Relaxed point defects in Nb10Ge7 (P-31m)

Each is one defect in a periodic cell, named by the atoms that it adds and removes. Nearby atoms may have rearranged, and its site needn't be the most stable one. Unless it was free, the lattice is the bulk crystal's, which may come from another functional.

One interstitial H atom (Ge14HNb20), relaxed in r2SCAN with the lattice free:
35
Lattice="-3.8946 -6.7591 0.0004 7.8008 -0.0067 0.0004 0.0006 -0.001 10.8026" pbc="T T T"
Ge -3.89 -6.757 0.022
Ge -2.363 -4.12 1.321
Ge 1.536 -2.651 1.332
Ge 4.758 -0.009 1.321
Nb 2.883 -4.984 1.463
Nb -1.017 -1.786 1.465
Nb 2.064 -0.007 1.465
Nb 0.009 -4.515 2.693
Nb 3.914 -2.26 2.693
Nb -2.855 -4.978 3.923
Nb 1.041 -1.793 3.926
Nb 5.748 -0.011 3.923
Ge 2.388 -4.126 4.065
Ge -1.511 -2.646 4.064
Ge 3.056 -0.01 4.064
Nb 0.005 -4.52 5.389
Nb 3.921 -2.26 5.389
Ge 0.006 -0.001 5.351
Ge -2.355 -4.105 6.728
Ge 1.564 -2.699 6.701
Ge 4.742 -0.008 6.728
Nb 2.897 -5.007 6.862
Nb -0.982 -1.757 6.881
Nb 2.022 -0.023 6.881
H 0.282 -0.478 8.001
Nb 0.006 -4.509 8.096
Nb 3.911 -2.255 8.096
Nb -2.867 -4.995 9.326
Nb 1.025 -1.766 9.319
Nb 5.768 -0.01 9.326
Ge 2.382 -4.116 9.459
Ge -1.526 -2.666 9.475
Ge 3.081 -0.007 9.475
Nb 0.016 -4.514 10.799
Nb 3.91 -2.266 10.799
